Relaxed surfaces of Zn3BaO4 (P3121)

Miller indices refer to the conventional cell with roughly a = 5.5 Å, c = 13.4 Å. A slab's termination, or an adsorbate's site, needn't be the most stable one. Unless it was free, the lattice is the bulk crystal's, which may come from another functional.

A (11-22) slab (15 Ba, 60 O and 45 Zn atoms), relaxed in r2SCAN+rVV10 with the first 43 atoms held:
120
Lattice="9.3545 0 0 0 14.1099 0 0 0 28.5432" pbc="T T F"
O 1.591 2.043 11.991
O 7.763 2.21 12.061
O 2.005 5.16 12.067
O 8.966 11.342 12.252
O 5.88 11.53 12.27
Zn 3.245 6.678 12.392
O 2.672 13.029 12.405
Ba 7.585 13.659 12.572
O 4.301 3.422 12.889
Zn 6.572 7.628 12.859
O 8.152 6.315 13.032
Ba 0 8.751 13.067
Zn 1.722 0.515 13.159
O 5.066 6.461 13.153
Zn 4.677 1.547 13.426
Zn 2.782 9.691 13.714
O 2.382 7.732 13.839
Zn 7.632 2.465 13.967
Zn 6.11 10.692 14.056
Ba 1.77 3.563 14.236
O 0.377 13.676 14.215
Zn 4.85 4.752 14.284
O 6.973 8.924 14.333
Zn 9.181 11.75 14.261
O 6.268 1.009 14.486
O 3.086 1.177 14.555
O 6.682 4.126 14.562
O 4.288 10.308 14.747
O 1.202 10.497 14.765
Zn 7.922 5.645 14.887
O 7.349 11.996 14.9
Ba 2.907 12.625 15.067
O 8.978 2.388 15.384
Zn 1.895 6.594 15.354
O 3.475 5.281 15.527
O 0.389 5.427 15.648
Ba 4.677 7.717 15.561
Zn 6.399 13.591 15.654
Zn 0 0.513 15.921
Zn 7.459 8.658 16.208
O 7.059 6.698 16.334
Zn 2.955 1.432 16.462
Zn 1.433 9.659 16.55
O 4.238 5.433 7.997
Zn 4.688 3.807 8.768
O 2.65 9.653 8.867
Ba 1.898 5.487 9.061
Zn 2.428 11.442 9.127
Zn 7.611 4.451 9.183
O 0.338 1.406 9.341
Zn 4.938 6.537 9.326
O 6.309 3.088 9.396
O 6.881 10.837 9.383
Zn 6.019 12.482 9.373
Zn 8.997 13.788 9.433
O 6.827 6.22 9.495
O 3.119 3.258 9.651
O 4.125 12.407 9.717
O 1.08 12.578 9.79
O 7.151 13.929 9.841
Ba 2.729 0.681 9.866
Zn 7.975 7.569 10.172
O 9.085 4.421 10.346
Zn 1.947 8.644 10.292
Ba 4.778 9.726 10.441
Zn 6.404 1.492 10.519
O 3.589 7.241 10.484
O 0.475 7.407 10.541
Zn 0.001 2.475 10.869
Zn 7.558 10.752 11.12
O 7.123 8.745 11.388
Zn 2.938 3.474 11.51
Zn 1.422 11.728 11.612
O 5.025 0.66 11.67
Zn 4.481 12.827 11.717
Zn 0.211 5.754 11.773
O 2.296 9.936 11.831
Ba 6.45 4.53 11.853
Ba 6.404 2.573 16.668
O 5.084 12.596 16.723
Zn 0.238 3.717 16.769
O 2.296 7.893 16.777
Zn 4.473 10.674 16.785
O 7.713 0.162 17.042
O 1.562 14.085 17.052
O 2.047 3.081 17.172
O 8.971 9.264 17.228
O 5.904 9.473 17.263
Zn 3.278 4.639 17.372
Ba 7.62 11.527 17.37
O 2.649 10.9 17.479
Zn 6.579 5.577 17.809
O 4.335 1.253 17.928
O 8.148 4.27 17.897
O 5.083 4.408 18.117
Ba 9.333 6.739 18.227
Zn 1.669 12.486 18.231
Zn 4.593 13.402 18.442
Zn 2.802 7.79 18.651
Zn 7.102 0.407 18.858
O 2.494 5.773 18.862
Zn 6.178 8.623 19.089
Zn 4.866 2.706 19.257
O 6.863 6.783 19.299
Zn 9.263 9.711 19.288
O 0.165 11.753 19.347
O 6.729 2.135 19.494
Zn 8.241 3.247 19.526
O 3.092 12.965 19.525
Ba 2.032 1.214 19.564
O 6.394 12.941 19.567
O 4.326 8.313 19.684
O 1.375 8.654 19.689
Zn 1.954 4.259 19.852
O 7.441 9.905 19.939
Ba 3.064 10.492 20.216
Zn 7.693 11.753 20.217
O 0.507 3.227 20.343
O 3.519 3.287 20.414
Ba 4.788 5.867 20.401

A (0001) slab (6 Ba, 24 O and 18 Zn atoms), relaxed in r2SCAN+rVV10:
48
Lattice="5.4008 0 0 0 9.3545 0 0 0 28.8353" pbc="T T F"
Ba 3.389 0.318 8.024
O 1.801 2.308 8.516
O 4.317 7.45 8.612
Zn 2.942 3.446 9.263
Zn 0.623 7.457 9.291
O 1.694 8.969 9.906
Zn 0.852 1.461 10.037
Zn 3.485 6.329 9.977
O 4.159 4.478 10.089
O 1.537 5.977 10.11
O 4.329 1.188 10.179
Zn 0.586 4.552 10.966
Zn 3.396 9.191 11.148
O 1.198 2.746 11.54
O 3.878 7.38 11.639
Ba 3.846 2.894 12.269
Ba 1.121 7.605 12.324
O 2.602 0.407 12.904
O 5.335 5.062 12.858
Zn 1.28 1.776 13.329
Zn 3.975 6.368 13.334
O 5.033 1.58 14.328
O 2.314 6.272 14.321
Zn 1.123 4.679 14.395
Zn 3.824 9.353 14.44
O 2.333 3.098 14.507
O 5.015 7.76 14.514
Zn 3.98 2.901 15.507
Zn 1.275 7.664 15.501
O 5.302 4.27 15.932
O 2.635 8.97 15.977
Ba 3.821 6.426 16.511
Ba 1.145 1.783 16.567
O 1.178 6.652 17.197
O 3.898 1.931 17.295
Zn 0.695 4.841 17.687
Zn 3.287 0.125 17.869
O 1.458 0.199 18.746
O 1.629 3.489 18.656
O 4.238 8.055 18.725
Zn 3.553 3.216 18.798
O 4.394 5.063 18.929
Zn 0.785 7.703 18.859
Zn 3.323 6.575 19.544
Zn 0.242 1.231 19.572
O 1.616 6.582 20.224
O 4.502 2.37 20.32
Ba 0.689 4.359 20.811

A (10-10) slab (9 Ba, 36 O and 27 Zn atoms), relaxed in r2SCAN+rVV10 with the first 24 atoms held:
72
Lattice="5.4008 0 0 0 13.0353 0 0 0 29.0182" pbc="T T F"
O 1.557 12.945 12.577
Zn 3.528 0 12.808
O 2.231 8.781 12.966
Ba 3.722 6.518 13.145
Zn 3.894 9.746 13.097
Zn 3.595 3.289 13.27
O 1.108 5.872 13.38
O 4.461 1.527 13.67
O 1.76 2.818 13.757
O 3.808 11.508 14.047
Zn 0.894 1.056 14.157
Zn 1.194 7.634 14.33
Ba 1.022 10.863 14.282
O 4.931 8.6 14.461
Zn 0.827 4.345 14.619
O 4.258 4.436 14.85
O 1.613 0.091 15.663
O 2.533 7.163 15.675
Zn 3.312 11.98 15.879
Ba 3.357 2.173 16.052
Zn 3.746 8.69 16.052
Zn 3.312 5.401 16.225
O 1.613 4.255 16.441
O 2.533 10.217 16.429
O 4.183 13.032 7.665
Zn 0.499 0.169 8.302
Zn 3.435 1.548 8.317
Ba 1.018 6.704 8.441
O 4.876 8.905 8.366
O 1.562 1.682 8.62
Zn 0.671 3.334 8.713
O 4.236 3.168 8.799
O 3.593 6.153 8.805
Zn 0.866 9.856 9.015
Ba 3.591 11.22 9.411
O 1.064 11.697 9.38
Zn 3.888 7.833 9.68
Zn 3.452 4.602 9.899
O 2.216 8.806 9.865
O 1.435 4.487 10.039
O 4.333 0.084 11.024
O 5.284 7.167 10.991
Zn 0.485 11.971 11.306
Ba 0.557 2.085 11.367
Zn 0.564 5.39 11.532
Zn 1.031 8.655 11.465
O 4.263 4.246 11.716
O 5.182 10.184 11.688
O 4.243 12.931 17.273
Zn 0.821 0.069 17.485
O 4.896 8.807 17.664
Zn 1.149 9.776 17.701
Ba 0.992 6.514 17.772
Zn 0.886 3.277 17.97
O 3.766 5.848 18.077
O 4.439 2.845 18.366
O 1.764 1.533 18.472
O 1.142 11.534 18.623
Zn 3.656 1.091 18.855
Zn 3.819 7.596 18.999
Ba 3.642 10.858 19.021
O 2.21 8.617 19.105
Zn 3.395 4.273 19.318
O 1.441 4.45 19.533
O 5.236 7.218 20.275
O 4.564 0.3 20.351
Zn 0.472 11.978 20.403
Zn 0.848 8.812 20.474
Zn 0.044 5.415 20.615
Ba 0.627 2.309 20.908
O 4.28 4.058 21.068
O 0.149 10.342 21.162

A (10-10) slab (9 Ba, 36 O and 27 Zn atoms), relaxed in r2SCAN+rVV10:
72
Lattice="5.4008 0 0 0 13.0353 0 0 0 29.7456" pbc="T T F"
Ba 3.876 10.807 8.106
O 1.78 12.146 8.331
O 2.47 8.769 8.661
Zn 2.841 0.567 8.814
O 3.339 2.296 8.779
O 1.372 4.628 9.032
Zn 3.064 4.07 9.336
Zn 3.807 7.798 9.255
O 4.382 12.777 9.723
Ba 0.345 2.244 9.776
Zn 0.733 11.943 9.954
O 5.265 7.234 10.057
Zn 1.191 8.715 10.148
O 5.292 10.166 10.368
Zn 0.685 5.482 10.503
O 4.35 4.343 10.713
O 1.654 0.03 11.261
Zn 3.623 13.001 11.546
O 2.338 8.74 11.77
Zn 4.005 9.725 11.831
Zn 3.633 3.251 12.13
Ba 3.795 6.453 12.236
O 4.501 1.513 12.39
O 1.131 5.914 12.35
O 1.778 2.908 12.547
Zn 0.986 1.135 12.789
O 3.884 11.476 12.773
Ba 1.106 10.918 12.997
Zn 1.274 7.69 13.22
O 5.022 8.673 13.285
Zn 0.884 4.342 13.548
O 4.315 4.389 13.799
O 1.667 0.111 14.36
O 2.594 7.162 14.595
Zn 3.368 12.021 14.569
Ba 3.368 2.173 14.873
Zn 3.831 8.69 14.873
Zn 3.368 5.359 15.177
O 2.594 10.219 15.151
O 1.667 4.234 15.385
O 4.315 12.992 15.947
Zn 0.884 0.003 16.197
O 5.022 8.707 16.461
Zn 1.274 9.691 16.526
Ba 1.106 6.462 16.749
Zn 0.986 3.21 16.957
O 3.884 5.904 16.972
O 1.778 1.438 17.198
O 4.501 2.832 17.355
O 1.131 11.466 17.395
Ba 3.795 10.928 17.51
Zn 3.633 1.094 17.616
Zn 4.005 7.655 17.914
O 2.338 8.64 17.976
Zn 3.623 4.38 18.2
O 1.654 4.316 18.485
O 4.35 0.002 19.033
Zn 0.685 11.898 19.243
O 5.292 7.214 19.378
Zn 1.191 8.666 19.598
O 5.265 10.147 19.688
Zn 0.733 5.438 19.791
Ba 0.345 2.102 19.97
O 4.382 4.603 20.023
Zn 3.064 0.275 20.41
Zn 3.807 9.583 20.491
O 1.372 12.752 20.714
Zn 2.841 3.778 20.932
O 3.339 2.05 20.966
O 2.47 8.612 21.084
O 1.78 5.234 21.414
Ba 3.876 6.573 21.639

A (0001) slab (6 Ba, 24 O and 18 Zn atoms), relaxed in r2SCAN+rVV10:
48
Lattice="5.4008 0 0 0 9.3545 0 0 0 29.0163" pbc="T T F"
O 0.41 6.655 8.018
Zn 1.1 4.979 8.339
O 2.226 3.538 8.416
Zn 1.423 7.755 9.005
Zn 3.692 3.315 9.439
O 2.608 8.994 9.524
O 5.257 4.25 9.712
Ba 1.044 1.776 10.014
Ba 3.999 6.574 10.06
O 3.897 1.978 10.837
O 1.337 6.645 10.859
Zn 3.329 0.16 11.268
Zn 0.758 4.876 11.382
O 1.652 3.423 12.241
O 4.349 8.142 12.199
Zn 0.929 7.905 12.338
O 1.658 0.394 12.39
Zn 3.612 3.252 12.38
O 4.392 5.083 12.405
Zn 0.954 1.892 13.36
Zn 3.651 6.572 13.357
O 4.542 2.397 13.886
O 1.838 7.066 13.891
Ba 3.427 0.004 14.475
Ba 0.726 4.673 14.542
O 1.842 2.28 15.131
O 4.539 6.965 15.125
Zn 3.654 2.785 15.657
Zn 0.95 7.46 15.659
Zn 0.912 1.426 16.636
O 4.358 4.283 16.626
O 1.691 8.949 16.612
Zn 3.63 6.127 16.678
O 4.352 1.254 16.775
O 1.649 5.89 16.818
Zn 3.459 9.155 17.634
Zn 0.628 4.517 17.749
O 1.197 2.699 18.179
O 4.037 7.387 18.157
Ba 3.744 2.901 19.002
Ba 1.298 7.458 18.957
O 2.557 0.428 19.305
O 5.309 5.038 19.493
Zn 0.991 1.363 19.577
Zn 4.124 6.277 20.012
O 4.927 1.14 20.6
Zn 3.8 9.053 20.678
O 3.11 7.377 20.998

A (11-22) slab (24 Ba, 96 O and 72 Zn atoms), relaxed in r2SCAN+rVV10 with the first 70 atoms held:
192
Lattice="9.3545 0 0 0 14.1099 0 0 0 36.0274" pbc="T T F"
O 6.973 8.924 14.333
O 6.268 1.009 14.486
O 3.086 1.177 14.555
O 6.682 4.126 14.562
O 4.288 10.308 14.747
O 1.202 10.497 14.765
Zn 7.922 5.645 14.887
O 7.349 11.996 14.9
Ba 2.907 12.625 15.067
O 8.978 2.388 15.384
Zn 1.895 6.594 15.354
O 3.475 5.281 15.527
O 0.389 5.427 15.648
Ba 4.677 7.717 15.561
Zn 6.399 13.591 15.654
Zn 0 0.513 15.921
Zn 7.459 8.658 16.208
O 7.059 6.698 16.334
Zn 2.955 1.432 16.462
Zn 1.433 9.659 16.55
Ba 6.447 2.529 16.73
O 5.054 12.643 16.71
Zn 0.173 3.718 16.779
O 2.296 7.891 16.828
Zn 4.504 10.717 16.756
O 1.591 14.086 16.981
O 7.763 0.143 17.05
O 2.005 3.093 17.057
O 8.966 9.274 17.242
O 5.88 9.463 17.26
Zn 3.245 4.611 17.382
O 2.672 10.962 17.394
Ba 7.585 11.591 17.562
Zn 6.572 5.561 17.848
O 4.301 1.355 17.879
O 8.152 4.248 18.022
O 5.066 4.394 18.143
Ba 0 6.683 18.056
Zn 1.722 12.557 18.148
Zn 4.677 13.589 18.416
Zn 2.782 7.624 18.703
O 2.382 5.665 18.829
Zn 7.632 0.398 18.957
Zn 6.11 8.625 19.045
Ba 1.77 1.496 19.225
O 0.377 11.609 19.205
Zn 4.85 2.684 19.274
O 6.973 6.857 19.323
Zn 9.181 9.683 19.25
O 6.268 13.052 19.476
O 3.086 13.219 19.545
O 6.682 2.059 19.552
O 4.288 8.241 19.736
O 1.202 8.429 19.754
Zn 7.922 3.577 19.877
O 7.349 9.929 19.889
Ba 2.907 10.558 20.057
Zn 1.895 4.527 20.343
O 8.978 0.321 20.374
O 3.475 3.214 20.517
O 0.389 3.36 20.637
Ba 4.677 5.65 20.551
Zn 6.399 11.523 20.643
Zn 0 12.556 20.911
Zn 7.459 6.59 21.198
O 7.059 4.631 21.323
Zn 1.433 7.591 21.54
Zn 2.955 13.474 21.451
Ba 6.447 0.462 21.72
O 5.054 10.576 21.699
O 4.254 5.422 7.986
Zn 4.713 3.801 8.759
O 2.65 9.65 8.853
Ba 1.927 5.467 9.066
Zn 2.408 11.436 9.125
Zn 7.641 4.435 9.202
Zn 4.971 6.525 9.309
O 0.323 1.389 9.367
O 6.331 3.082 9.38
O 6.884 10.839 9.402
Zn 5.995 12.474 9.385
Zn 8.972 13.774 9.446
O 6.853 6.206 9.503
O 3.162 3.246 9.678
O 4.096 12.412 9.692
Ba 2.704 0.689 9.847
O 1.041 12.548 9.791
O 7.127 13.921 9.834
Zn 7.985 7.544 10.221
O 9.127 4.4 10.344
Zn 1.946 8.638 10.268
Ba 4.782 9.718 10.423
Zn 6.396 1.49 10.505
O 3.624 7.247 10.462
O 0.496 7.395 10.541
Zn 0.005 2.463 10.899
Zn 7.572 10.721 11.126
O 7.125 8.728 11.424
Zn 2.999 3.462 11.541
O 4.986 0.658 11.64
Zn 1.364 11.719 11.613
Zn 4.394 12.835 11.69
Zn 0.275 5.726 11.763
O 2.282 9.937 11.815
Ba 6.45 4.522 11.869
O 1.604 2.069 12.028
O 7.719 2.195 12.031
O 2.081 5.166 12.053
O 5.784 11.56 12.237
O 8.93 11.314 12.313
Zn 3.3 6.688 12.356
O 2.597 13.033 12.393
Ba 7.492 13.628 12.576
Zn 6.591 7.605 12.925
O 4.331 3.42 12.96
O 8.204 6.261 12.98
Zn 1.702 0.516 13.142
Ba 0.047 8.744 13.083
O 5.101 6.431 13.17
Zn 4.664 1.512 13.393
Zn 2.817 9.703 13.672
O 2.423 7.721 13.825
Zn 7.645 2.422 13.961
Zn 6.096 10.707 13.997
Ba 1.773 3.557 14.243
O 0.344 13.691 14.209
Zn 4.846 4.742 14.338
Zn 9.181 11.763 14.289
Zn 4.521 8.66 21.703
Zn 0.179 1.663 21.75
O 2.298 5.841 21.799
O 1.581 12.021 21.949
O 2.01 1.022 22.012
O 7.759 12.2 22.138
O 8.949 7.229 22.245
O 5.872 7.409 22.263
O 2.66 8.949 22.3
Zn 3.291 2.51 22.354
Ba 7.55 9.54 22.629
Zn 6.544 3.495 22.833
O 4.313 13.377 22.868
O 8.147 2.164 22.985
Ba 9.343 4.623 23.039
O 5.087 2.3 23.15
Zn 1.657 10.507 23.123
Zn 4.668 11.517 23.461
O 2.374 3.584 23.703
Zn 2.791 5.492 23.67
Zn 6.099 6.522 24.038
Zn 7.545 12.418 24.118
Ba 1.68 13.578 24.125
O 0.397 9.483 24.221
Zn 4.902 0.587 24.26
O 6.969 4.774 24.26
Zn 9.139 7.562 24.286
O 2.996 11.162 24.507
O 6.188 10.973 24.626
O 4.282 6.127 24.704
O 1.233 6.365 24.722
Zn 7.957 1.551 24.828
Ba 2.959 8.414 24.779
O 6.699 14.108 24.758
O 7.311 7.779 24.976
Zn 1.891 2.48 25.214
O 3.44 1.161 25.356
O 8.995 12.224 25.487
O 0.402 1.299 25.581
Ba 4.655 3.607 25.719
Zn 6.329 9.353 25.767
Zn 9.27 10.261 25.966
Zn 7.47 4.672 26.135
O 7.177 2.665 26.335
Zn 2.408 11.41 26.325
Zn 1.489 5.516 26.543
O 2.174 3.677 26.708
Zn 0.19 13.707 26.747
Zn 4.564 6.586 26.761
O 4.805 8.624 26.821
Zn 3.565 0.128 26.977
O 1.697 9.835 27.038
O 7.765 9.811 27.05
O 2.049 13.135 26.972
O 8.998 5.201 27.158
O 6.033 5.527 27.169
Ba 6.739 12.173 27.219
Zn 6.637 1.108 27.257
O 2.747 6.77 27.424
Ba 7.728 7.342 27.73
Zn 2.967 8.618 27.663
O 5.183 0.097 27.799
O 8.201 0.178 27.913
Ba 0.117 2.744 27.853
